Relaxed structures from a DFT study of these cases:
- rutile TiO2 with 1 Bi for Ti and 1 Ta for Ti in 8 formula units; lowest arrangement found, stress-free
- anatase TiO2 with 1 Bi for Ti and 1 Ta for Ti in 8 formula units; lowest arrangement found, stress-free
- α-PbO2-type TiO2 with 1 Bi for Ti and 1 Ta for Ti in 8 formula units; lowest arrangement found, stress-free

They can include metastable forms, forms that only their symmetry keeps from distorting, and reference structures, such as a clean host or a free molecule. Many lattices were held, and may come from another functional. Learned potentials proposed many of the starting structures, and made any amorphous part.

A crystal, started in the rutile structure (BiTaTi6O16), loosely relaxed in PBEsol with the lattice free:
{"group": "Cm", "cell": {"a": 13.946, "b": 6.542, "c": 6.975, "beta": 119.59}, "sites": [["Bi", "2a", 0.3789, 0.5, 0.3768], ["O", "2a", 0.1194, 0, 0.3029], ["O", "2a", 0.1264, 0, 0.9274], ["O", "2a", 0.1271, 0.5, 0.8127], ["O", "2a", 0.1332, 0.5, 0.4493], ["O", "2a", 0.3755, 0, 0.5449], ["O", "2a", 0.3761, 0.5, 0.6988], ["O", "2a", 0.3772, 0.5, 0.0503], ["O", "2a", 0.379, 0, 0.1845], ["O", "4b", 0.0275, 0.2083, 0.5268], ["O", "4b", 0.2253, 0.2958, 0.2137], ["O", "4b", 0.2585, 0.1929, 0.7609], ["O", "4b", 0.4956, 0.1932, 0.9881], ["Ta", "2a", 0.2454, 0, 0.2662], ["Ti", "2a", 0.0106, 0.5, 0.4906], ["Ti", "2a", 0.1151, 0.5, 0.0585], ["Ti", "2a", 0.1342, 0, 0.674], ["Ti", "2a", 0.2526, 0.5, 0.7323], ["Ti", "2a", 0.3767, 0, 0.9115], ["Ti", "2a", 0.4934, 0.5, 0.0038]]}

A crystal, started in the rutile structure (BiTaTi6O16), relaxed in PBEsol with the lattice free:
{"group": "Cm", "cell": {"a": 13.981, "b": 6.516, "c": 6.985, "beta": 119.6}, "sites": [["Bi", "2a", 0.1282, 0.5, 0.1309], ["O", "2a", 0.1221, 0, 0.3148], ["O", "2a", 0.1262, 0.5, 0.4515], ["O", "2a", 0.1288, 0.5, 0.8068], ["O", "2a", 0.1315, 0, 0.9645], ["O", "2a", 0.3748, 0.5, 0.0665], ["O", "2a", 0.3756, 0.5, 0.6823], ["O", "2a", 0.3807, 0, 0.5707], ["O", "2a", 0.3857, 0, 0.202], ["O", "4b", 0.0101, 0.1932, 0.5143], ["O", "4b", 0.2475, 0.1923, 0.7389], ["O", "4b", 0.2793, 0.2929, 0.2857], ["O", "4b", 0.4773, 0.2106, 0.9697], ["Ta", "2a", 0.2585, 0.5, 0.7767], ["Ti", "2a", 0.0065, 0.5, 0.4928], ["Ti", "2a", 0.0092, 0, 0.0084], ["Ti", "2a", 0.1237, 0, 0.5792], ["Ti", "2a", 0.265, 0, 0.2365], ["Ti", "2a", 0.3731, 0, 0.8214], ["Ti", "2a", 0.385, 0.5, 0.4243]]}

A crystal, started in the rutile structure (BiTaTi6O16), relaxed in r2SCAN+rVV10 with the lattice free:
{"group": "Cm", "cell": {"a": 14.003, "b": 6.521, "c": 6.844, "beta": 119.19}, "sites": [["Bi", "2a", 0.1326, 0.5, 0.1291], ["O", "2a", 0.1275, 0, 0.934], ["O", "2a", 0.1315, 0.5, 0.8045], ["O", "2a", 0.1345, 0.5, 0.4564], ["O", "2a", 0.1361, 0, 0.3132], ["O", "2a", 0.3788, 0.5, 0.6762], ["O", "2a", 0.3797, 0.5, 0.0744], ["O", "2a", 0.3858, 0, 0.1938], ["O", "2a", 0.3896, 0, 0.5802], ["O", "4b", 0.0144, 0.1937, 0.5104], ["O", "4b", 0.253, 0.1928, 0.7579], ["O", "4b", 0.2826, 0.2922, 0.2777], ["O", "4b", 0.483, 0.2119, 0.9883], ["Ta", "2a", 0.266, 0.5, 0.751], ["Ti", "2a", 0.0126, 0.5, 0.5215], ["Ti", "2a", 0.0164, 0, 0.0239], ["Ti", "2a", 0.1289, 0, 0.6643], ["Ti", "2a", 0.2717, 0, 0.3016], ["Ti", "2a", 0.3784, 0, 0.9193], ["Ti", "2a", 0.3887, 0.5, 0.369]]}

A crystal, started in the rutile structure (BiTaTi6O16), relaxed in LDA with the lattice free:
{"group": "Cm", "cell": {"a": 13.855, "b": 6.486, "c": 6.767, "beta": 119.19}, "sites": [["Bi", "2a", 0.1327, 0.5, 0.1283], ["O", "2a", 0.1289, 0, 0.9367], ["O", "2a", 0.132, 0.5, 0.8042], ["O", "2a", 0.1335, 0.5, 0.4546], ["O", "2a", 0.1357, 0, 0.3167], ["O", "2a", 0.38, 0.5, 0.0754], ["O", "2a", 0.3805, 0.5, 0.6763], ["O", "2a", 0.3851, 0, 0.1935], ["O", "2a", 0.3897, 0, 0.5819], ["O", "4b", 0.0147, 0.1944, 0.5111], ["O", "4b", 0.2527, 0.1926, 0.7556], ["O", "4b", 0.2828, 0.2917, 0.2793], ["O", "4b", 0.4825, 0.2125, 0.9875], ["Ta", "2a", 0.2662, 0.5, 0.7527], ["Ti", "2a", 0.0112, 0.5, 0.518], ["Ti", "2a", 0.0166, 0, 0.0233], ["Ti", "2a", 0.1293, 0, 0.6617], ["Ti", "2a", 0.2703, 0, 0.3002], ["Ti", "2a", 0.3781, 0, 0.9161], ["Ti", "2a", 0.3894, 0.5, 0.3744]]}

A crystal, started in the columbite structure (BiTaTi6O16), loosely relaxed in PBEsol with the lattice free:
{"group": "C2", "cell": {"a": 9.352, "b": 11.235, "c": 4.992, "beta": 91.24}, "sites": [["Bi", "2a", 0, 0.4047, 0], ["O", "4c", 0.107, 0.9504, 0.3309], ["O", "4c", 0.1155, 0.5744, 0.8295], ["O", "4c", 0.1161, 0.0627, 0.8244], ["O", "4c", 0.1256, 0.6939, 0.3338], ["O", "4c", 0.1297, 0.4519, 0.3798], ["O", "4c", 0.1332, 0.1996, 0.3047], ["O", "4c", 0.1344, 0.8163, 0.8429], ["O", "4c", 0.159, 0.2961, 0.7883], ["Ta", "2b", 0, 0.1028, 0.5], ["Ti", "2a", 0, 0.9148, 0], ["Ti", "2b", 0, 0.5922, 0.5], ["Ti", "4c", 0.238, 0.8442, 0.507], ["Ti", "4c", 0.2402, 0.668, 0.0219]]}

A crystal, started in the columbite structure (BiTaTi6O16), loosely relaxed in PBEsol with the lattice free:
{"group": "C2", "cell": {"a": 9.394, "b": 11.291, "c": 4.975, "beta": 91.27}, "sites": [["Bi", "2b", 0, 0.6064, 0.5], ["O", "4c", 0.1087, 0.0564, 0.8286], ["O", "4c", 0.1133, 0.9426, 0.3229], ["O", "4c", 0.1166, 0.4322, 0.3347], ["O", "4c", 0.128, 0.3094, 0.8314], ["O", "4c", 0.1284, 0.5545, 0.8815], ["O", "4c", 0.1301, 0.8086, 0.8048], ["O", "4c", 0.1333, 0.188, 0.3349], ["O", "4c", 0.1611, 0.7101, 0.2931], ["Ta", "2a", 0, 0.4133, 0], ["Ti", "2a", 0, 0.9044, 0], ["Ti", "2b", 0, 0.09, 0.5], ["Ti", "4c", 0.2325, 0.1605, 0.0033], ["Ti", "4c", 0.243, 0.8395, 0.4902]]}

A crystal, started in the columbite structure (1 Bi, 16 O, 1 Ta and 6 Ti atoms), loosely relaxed in PBEsol with the lattice free:
24
Lattice="-0.0292 0.0071 4.9789 4.7385 5.6841 -0.0191 -4.6599 5.6187 0.0351" pbc="T T T"
O 3.915 5.19 0.197
O -1.266 2.175 0.388
O -1.07 4.94 0.448
O -1.197 7.674 0.431
Ta 0.033 1.011 1.211
Bi 2.383 3.975 1.239
Ti -2.273 3.812 1.251
Ti 0.042 6.66 1.364
O 1.298 2.092 2.114
O -3.584 4.947 2.063
O 1.316 7.818 2.146
O 0.842 5.164 2.256
O 3.622 6.317 2.768
O -1.309 3.466 2.867
O -1.119 6.356 2.932
O -1.068 9.074 3.171
Ti 2.274 7.439 3.749
Ti 0.179 10.258 3.708
Ti -0.129 4.619 3.755
Ti -2.262 7.473 3.81
O 1.14 3.451 4.352
O -3.5 6.334 4.601
O 1.389 9.107 4.58
O 1.145 6.333 4.7

A crystal, started in the columbite structure (1 Bi, 16 O, 1 Ta and 6 Ti atoms), loosely relaxed in PBEsol with the lattice free:
24
Lattice="0.0399 -0.0048 4.9938 4.7142 5.6594 0.0314 -4.6591 5.6137 -0.0425" pbc="T T T"
O -1.463 7.998 0.201
O -1.218 2.134 0.448
O -1.072 4.858 0.38
O 3.65 5.006 0.353
Ti 0.129 0.967 1.24
Ti 2.373 3.867 1.158
Ti -2.299 3.85 1.277
Bi -0.013 6.744 1.265
O 1.298 2.126 2.053
O 1.127 4.857 2.111
O -3.581 4.983 2.069
O 1.542 8.013 2.232
O -1.154 9.119 2.756
O -1.157 3.501 2.906
O 3.746 6.29 2.913
O -1.159 6.243 3.152
Ti 0.063 4.641 3.723
Ti -2.399 7.461 3.699
Ti 0.04 10.177 3.712
Ta 2.551 7.503 3.798
O 1.255 6.252 4.352
O 1.249 3.548 4.58
O -3.588 6.284 4.564
O 1.353 9.104 4.671

A crystal, started in the columbite structure (BiTaTi6O16), loosely relaxed in PBEsol with the lattice free:
{"group": "C2", "cell": {"a": 9.359, "b": 11.276, "c": 4.997, "beta": 90.97}, "sites": [["Bi", "2a", 0, 0.9021, 0], ["O", "4c", 0.1109, 0.442, 0.3318], ["O", "4c", 0.112, 0.5569, 0.8262], ["O", "4c", 0.117, 0.0695, 0.8273], ["O", "4c", 0.1274, 0.1859, 0.3292], ["O", "4c", 0.1284, 0.9443, 0.3827], ["O", "4c", 0.1316, 0.6922, 0.3131], ["O", "4c", 0.1356, 0.309, 0.8379], ["O", "4c", 0.1596, 0.7906, 0.8007], ["Ta", "2a", 0, 0.4132, 0], ["Ti", "2b", 0, 0.0886, 0.5], ["Ti", "2b", 0, 0.5991, 0.5], ["Ti", "4c", 0.2448, 0.3342, 0.5031], ["Ti", "4c", 0.2465, 0.1594, 0.0152]]}

A crystal, started in the columbite structure (1 Bi, 16 O, 1 Ta and 6 Ti atoms), relaxed in PBEsol with the lattice free:
24
Lattice="0.11 0.0558 4.9896 4.6478 5.5125 0.1638 -4.6907 5.5473 -0.0393" pbc="T T T"
O -1.33 7.692 0.331
O 1.196 8.381 0.328
O -1.162 2.131 0.492
O -1.065 4.929 0.488
O 3.417 4.97 0.739
Ti 0.05 0.938 1.287
Ti 2.174 3.777 1.322
Ta 0.092 6.764 1.3
Ti -2.205 3.714 1.398
O -3.477 4.945 1.848
O 1.187 2.12 2.154
O 0.974 4.978 2.18
O 1.274 7.695 2.606
O -1.469 8.846 2.748
O -1.04 6.261 2.906
O -1.332 3.485 3.109
O 3.642 6.213 3.113
Ti -2.361 7.366 3.676
Ti 0.05 4.593 3.875
Bi 0.088 9.85 3.942
Ti 2.535 7.277 4.065
O 1.302 3.467 4.614
O -3.52 6.297 4.608
O 1.151 6.08 4.733

A crystal, started in the columbite structure (1 Bi, 16 O, 1 Ta and 6 Ti atoms), loosely relaxed in r2SCAN+rVV10 with the lattice free:
24
Lattice="0.1095 0.0517 4.9974 4.6423 5.5149 0.1592 -4.6827 5.5478 -0.0436" pbc="T T T"
O -1.325 7.692 0.323
O 1.2 8.389 0.324
O -1.156 2.13 0.494
O -1.068 4.928 0.481
O 3.413 4.972 0.729
Ti 0.052 0.932 1.291
Ti 2.174 3.779 1.32
Ta 0.09 6.767 1.303
Ti -2.201 3.713 1.395
O -3.469 4.949 1.854
O 1.178 2.126 2.156
O 0.978 4.98 2.18
O 1.271 7.694 2.605
O -1.453 8.837 2.733
O -1.042 6.254 2.905
O -1.324 3.48 3.111
O 3.631 6.205 3.113
Ti -2.362 7.368 3.678
Ti 0.049 4.597 3.875
Bi 0.089 9.849 3.936
Ti 2.534 7.275 4.067
O 1.304 3.467 4.614
O -3.513 6.294 4.609
O 1.15 6.081 4.743

A crystal, started in the columbite structure (1 Bi, 16 O, 1 Ta and 6 Ti atoms), loosely relaxed in LDA with the lattice free:
24
Lattice="0.1599 0.0009 4.961 4.616 5.4096 0.1505 -4.612 5.4077 -0.1472" pbc="T T T"
O -1.304 7.536 0.049
O 1.199 8.302 0.309
O -1.117 2.125 0.475
O -1.001 4.874 0.48
O 3.402 4.891 0.753
Ti 2.16 3.639 1.232
Ti 0.023 0.866 1.306
Ta 0.024 6.7 1.306
Ti -2.114 3.633 1.375
O -3.37 4.881 1.841
O 1.157 2.127 2.124
O 1.039 4.876 2.126
O -1.155 8.307 2.302
O 1.349 7.532 2.56
O -0.98 5.971 2.878
O -1.256 3.376 3.086
O 3.629 6.022 3.089
Ti -2.349 7.11 3.524
Ti 0.098 4.513 3.785
Bi 0.105 9.497 3.788
Ti 2.553 7.104 4.05
O 1.454 3.378 4.48
O -3.423 6.021 4.475
O 1.18 5.97 4.691
